Relaxed structures: Cmcm FeAl6(100) on P4/nmm TaMoN(001)

2 cells of FeAl6(100) on 12 of TaMoN(001), with [001] along [1-10]; the film is strained by +2.0% and +0.3% in the plane and −0.3% along its normal. The learned potential PET-MAD placed the film on the substrate, for up to three pairs of terminations. DFT then relaxed up to 6 Å on each side of the interface, with the rest of the substrate held and the rest of the film rigid, and the same atoms of each slab alone.

The interface (96 Al, 16 Fe, 48 Mo, 48 N and 48 Ta atoms), relaxed in r2SCAN+rVV10:
256
Lattice="-6.1437 6.1437 0 -9.2156 -9.2156 0 0 0 43.2" pbc="T T F"
N -9.219 -7.686 7.165
N -12.291 -4.615 7.165
N -9.219 -4.615 7.165
N -6.147 -4.615 7.165
N -12.291 -1.543 7.165
N -9.219 -1.543 7.165
N -6.147 -1.543 7.165
N -3.075 -1.543 7.165
N -9.219 1.529 7.165
N -6.147 1.529 7.165
N -3.075 1.529 7.165
N -6.147 4.601 7.165
Ta -10.754 -6.15 7.528
Ta -7.682 -6.15 7.528
Ta -13.826 -3.078 7.528
Ta -10.754 -3.078 7.528
Ta -7.682 -3.078 7.528
Ta -4.61 -3.078 7.528
Ta -10.754 -0.006 7.528
Ta -7.682 -0.006 7.528
Ta -4.61 -0.006 7.528
Ta -1.538 -0.006 7.528
Ta -7.682 3.066 7.528
Ta -4.61 3.066 7.528
Mo -9.22 -7.684 9.36
Mo -12.292 -4.612 9.36
Mo -9.22 -4.612 9.36
Mo -6.148 -4.612 9.36
Mo -12.292 -1.54 9.36
Mo -9.22 -1.54 9.36
Mo -6.148 -1.54 9.36
Mo -3.076 -1.54 9.36
Mo -9.22 1.532 9.36
Mo -6.148 1.532 9.36
Mo -3.076 1.532 9.36
Mo -6.148 4.604 9.36
Mo -10.758 -6.147 10.845
Mo -7.686 -6.147 10.845
Mo -13.829 -3.075 10.845
Mo -10.758 -3.075 10.845
Mo -7.686 -3.075 10.845
Mo -4.614 -3.075 10.845
Mo -10.758 -0.004 10.845
Mo -7.686 -0.004 10.845
Mo -4.614 -0.004 10.845
Mo -1.542 -0.004 10.845
Mo -7.686 3.068 10.845
Mo -4.614 3.068 10.845
Ta -9.216 -7.68 12.681
Ta -12.287 -4.608 12.681
Ta -9.216 -4.608 12.681
Ta -6.144 -4.608 12.681
Ta -12.287 -1.536 12.681
Ta -9.216 -1.536 12.681
Ta -6.144 -1.536 12.681
Ta -3.072 -1.536 12.681
Ta -9.216 1.536 12.681
Ta -6.144 1.536 12.681
Ta -3.072 1.536 12.681
Ta -6.144 4.608 12.681
N -10.752 -6.144 13.019
N -7.68 -6.144 13.019
N -13.823 -3.072 13.019
N -10.752 -3.072 13.019
N -7.68 -3.072 13.019
N -4.608 -3.072 13.019
N -10.752 0 13.019
N -7.68 0 13.019
N -4.608 0 13.019
N -1.536 0 13.019
N -7.68 3.072 13.019
N -4.608 3.072 13.019
N -9.216 -7.68 14.935
N -12.287 -4.608 14.935
N -9.216 -4.608 14.935
N -6.144 -4.608 14.935
N -12.287 -1.536 14.935
N -9.216 -1.536 14.935
N -6.144 -1.536 14.935
N -3.072 -1.536 14.935
N -9.216 1.536 14.935
N -6.144 1.536 14.935
N -3.072 1.536 14.935
N -6.144 4.608 14.935
Ta -10.752 -6.144 15.274
Ta -7.68 -6.144 15.274
Ta -13.823 -3.072 15.274
Ta -10.752 -3.072 15.274
Ta -7.68 -3.072 15.274
Ta -4.608 -3.072 15.274
Ta -10.752 0 15.274
Ta -7.68 0 15.274
Ta -4.608 0 15.274
Ta -1.536 0 15.274
Ta -7.68 3.072 15.274
Ta -4.608 3.072 15.274
Mo -9.231 -7.666 17.118
Mo -12.301 -4.592 17.118
Mo -9.22 -4.599 17.117
Mo -6.14 -4.606 17.114
Mo -6.136 -1.553 17.116
Mo -12.299 -1.532 17.113
Mo -9.207 -1.546 17.112
Mo -3.061 -1.544 17.113
Mo -9.199 1.528 17.116
Mo -6.145 1.533 17.114
Mo -3.075 1.547 17.113
Mo -6.152 4.613 17.116
Mo -10.784 -6.104 18.621
Mo -7.698 -6.118 18.622
Mo -10.766 -3.063 18.632
Mo -7.664 -3.079 18.646
Mo -4.567 -3.102 18.622
Mo -13.862 -3.039 18.621
Mo -10.733 -0.02 18.576
Mo -7.649 -0.039 18.622
Mo -4.586 -0.017 18.576
Mo -1.544 0.016 18.632
Mo -7.672 3.058 18.646
Mo -4.632 3.092 18.622
Ta -9.279 -7.549 20.486
Ta -6.087 -4.681 20.502
Ta -12.416 -4.542 20.486
Ta -5.994 -1.582 20.501
Ta -12.282 -1.45 20.501
Ta -9.168 1.388 20.501
Ta -6.068 1.481 20.5
Ta -3.156 1.532 20.504
Ta -9.241 -4.536 20.559
Ta -9.205 -1.566 20.575
Ta -3.04 -1.544 20.574
Ta -6.213 4.636 20.56
N -10.842 -6.043 20.733
N -4.506 -3.165 20.743
N -13.922 -2.979 20.733
N -7.585 -0.098 20.743
N -10.712 -0.048 20.709
N -4.558 -0.037 20.709
N -7.709 -6.083 20.776
N -7.601 -3.091 20.788
N -10.826 -3.048 20.773
N -1.558 0.078 20.774
N -7.659 2.995 20.787
N -4.666 3.104 20.776
Al -11.202 -5.939 22.654
Al -4.388 -3.557 22.674
Al -7.181 -3.116 22.726
Al -11.293 -2.993 22.704
Al -14.024 -2.616 22.654
Al -7.188 -0.215 22.675
Al -1.61 0.547 22.706
Al -7.63 2.579 22.725
Al -7.519 -6.106 22.798
Al -4.641 2.918 22.798
Al -9.282 -1.596 23.673
Al -3.005 -1.465 23.674
Al -11.204 0.162 23.709
Al -4.76 0.458 23.705
Al -9.252 -4.463 23.801
Al -6.283 4.65 23.803
Fe -9.521 -6.979 23.883
Fe -12.981 -4.295 23.882
Fe -5.438 -1.865 23.908
Fe -8.88 0.837 23.909
Al -11.473 -5.589 25.166
Al -6.601 -3.659 25.236
Al -3.8 -3.607 25.183
Al -11.626 -2.654 25.249
Al -14.37 -2.343 25.166
Al -7.138 -0.801 25.182
Al -7.083 2.001 25.235
Al -1.946 0.882 25.251
Al -8.971 -5.952 26.123
Al -4.495 -1.174 26.131
Al -12.389 -0.128 26.141
Al -9.57 -0.106 26.132
Al -4.472 1.645 26.14
Al -4.792 4.37 26.123
Al -9.093 -2.977 26.156
Al -7.768 4.492 26.157
Al -9.634 -8.702 27.488
Al -11.438 -6.764 27.543
Fe -7.448 -4.479 27.49
Al -11.258 -4.182 27.488
Al -5.079 -3.993 27.507
Al -13.195 -2.378 27.542
Al -6.918 -2.104 27.54
Fe -10.87 -1.765 27.514
Fe -2.836 0.127 27.514
Al -6.751 0.479 27.507
Al -8.64 2.317 27.539
Fe -6.265 2.847 27.49
Al -8.954 -6.003 28.833
Al -9.146 -3.135 28.797
Al -4.346 -1.395 28.833
Al -9.347 -0.258 28.833
Al -12.221 -0.061 28.798
Al -4.539 1.473 28.797
Al -4.739 4.35 28.833
Al -7.613 4.547 28.798
Al -6.642 -3.704 29.835
Al -11.647 -2.564 29.834
Al -2.034 0.904 29.835
Al -7.039 2.044 29.834
Al -11.455 -5.439 29.871
Al -14.518 -2.359 29.869
Al -6.847 -0.831 29.871
Al -9.91 2.249 29.869
Fe -9.72 -6.783 31.17
Al -7.357 -6.289 31.17
Al -9.238 -4.414 31.171
Fe -13.181 -4.092 31.169
Fe -5.112 -2.175 31.17
Al -9.063 -1.853 31.171
Al -2.749 -1.682 31.17
Al -10.934 0.035 31.168
Al -4.631 0.194 31.171
Fe -8.573 0.516 31.169
Al -4.455 2.754 31.171
Al -6.326 4.643 31.168
Al -11.45 -5.432 32.51
Al -14.533 -2.367 32.511
Al -6.842 -0.824 32.51
Al -9.926 2.241 32.511
Al -6.616 -3.652 32.553
Al -11.7 -2.596 32.551
Al -2.008 0.955 32.553
Al -7.092 2.012 32.551
Al -8.906 -5.964 33.422
Al -4.298 -1.357 33.422
Al -9.391 -0.305 33.419
Al -4.783 4.303 33.419
Al -9.158 -3.137 33.531
Al -12.216 -0.046 33.53
Al -4.55 1.47 33.531
Al -7.609 4.562 33.53
Fe -7.395 -4.445 34.764
Fe -10.908 -1.811 34.755
Fe -2.787 0.163 34.764
Fe -6.3 2.796 34.755
Al -9.662 -8.516 35.1
Al -11.489 -6.702 35.098
Al -11.435 -4.156 35.094
Al -5.054 -3.908 35.1
Al -13.257 -2.336 35.091
Al -6.881 -2.094 35.098
Al -6.827 0.452 35.094
Al -8.649 2.272 35.091
Al -8.913 -5.951 36.013
Al -4.306 -1.343 36.013
Al -9.389 -0.314 36.008
Al -4.781 4.294 36.008
Al -9.156 -3.13 36.081
Al -12.22 -0.054 36.074
Al -4.548 1.478 36.081
Al -7.612 4.554 36.074

The strained slab of Cmcm FeAl6(100) alone (96 Al and 16 Fe atoms), relaxed in r2SCAN+rVV10:
112
Lattice="-6.1437 6.1437 0 -9.2156 -9.2156 0 0 0 26.88" pbc="T T F"
Al -8.44 -8.425 6.738
Al -11.528 -5.367 6.737
Al -4.034 -3.898 6.756
Al -6.824 -3.388 6.792
Al -11.779 -2.538 6.763
Al -6.838 -0.558 6.757
Al -2.057 1.045 6.762
Al -7.348 2.232 6.792
Al -2.839 -1.562 7.347
Al -9.172 -1.754 7.355
Al -7.446 -6.022 7.483
Al -4.715 2.854 7.482
Al -9.341 -4.278 7.798
Al -11.049 -0.053 7.802
Al -4.54 0.313 7.804
Al -6.46 4.749 7.801
Fe -9.741 -6.67 7.987
Fe -13.282 -4.066 7.988
Fe -5.143 -2.04 7.985
Fe -8.696 0.552 7.986
Al -7.048 -0.937 9.249
Al -9.797 2.458 9.249
Al -11.648 -5.532 9.261
Al -6.516 -3.714 9.346
Al -14.419 -2.16 9.261
Al -7.02 1.925 9.346
Al -11.638 -2.666 9.351
Al -1.926 0.904 9.351
Al -9.013 -5.795 10.179
Al -9.046 -2.951 10.23
Al -4.407 -1.2 10.184
Al -12.393 -0.153 10.239
Al -9.537 -0.184 10.184
Al -4.438 1.658 10.24
Al -4.941 4.421 10.179
Al -7.785 4.455 10.23
Al -9.634 -8.682 11.574
Al -11.439 -6.752 11.624
Fe -7.421 -4.488 11.611
Al -11.269 -4.173 11.574
Al -5.022 -4.073 11.573
Al -13.198 -2.368 11.623
Al -6.831 -2.146 11.621
Fe -10.851 -1.778 11.611
Fe -2.814 0.117 11.611
Al -6.664 0.431 11.573
Al -8.589 2.24 11.62
Fe -6.246 2.829 11.612
Al -8.93 -6.018 12.919
Al -9.122 -3.15 12.883
Al -4.322 -1.411 12.919
Al -9.323 -0.273 12.919
Al -12.197 -0.076 12.884
Al -4.514 1.458 12.883
Al -4.715 4.335 12.919
Al -7.589 4.532 12.884
Al -6.618 -3.719 13.921
Al -11.623 -2.579 13.92
Al -2.01 0.889 13.921
Al -7.015 2.029 13.92
Al -11.431 -5.454 13.957
Al -14.494 -2.374 13.955
Al -6.823 -0.846 13.957
Al -9.886 2.233 13.955
Fe -9.696 -6.798 15.256
Al -7.333 -6.304 15.256
Al -9.214 -4.429 15.257
Fe -13.156 -4.107 15.255
Fe -5.088 -2.19 15.256
Al -9.038 -1.869 15.257
Al -2.725 -1.697 15.256
Al -10.91 0.02 15.254
Al -4.606 0.178 15.257
Fe -8.549 0.501 15.255
Al -4.431 2.739 15.257
Al -6.302 4.627 15.254
Al -11.426 -5.447 16.596
Al -6.592 -3.668 16.639
Al -11.676 -2.611 16.637
Al -14.509 -2.382 16.596
Al -6.818 -0.839 16.596
Al -1.984 0.94 16.639
Al -7.068 1.997 16.637
Al -9.901 2.226 16.596
Al -8.882 -5.979 17.508
Al -4.274 -1.372 17.508
Al -9.367 -0.32 17.505
Al -4.759 4.288 17.505
Al -9.134 -3.152 17.617
Al -12.192 -0.061 17.616
Al -4.526 1.455 17.617
Al -7.585 4.547 17.616
Fe -7.37 -4.46 18.85
Fe -10.884 -1.827 18.841
Fe -2.763 0.148 18.85
Fe -6.276 2.781 18.841
Al -9.638 -8.531 19.186
Al -11.465 -6.717 19.184
Al -11.411 -4.171 19.18
Al -5.03 -3.923 19.186
Al -13.233 -2.351 19.177
Al -6.857 -2.109 19.184
Al -6.803 0.437 19.18
Al -8.625 2.257 19.177
Al -8.889 -5.966 20.099
Al -4.281 -1.358 20.099
Al -9.365 -0.329 20.093
Al -4.757 4.279 20.093
Al -9.132 -3.145 20.168
Al -12.196 -0.069 20.16
Al -4.524 1.463 20.168
Al -7.588 4.539 20.16
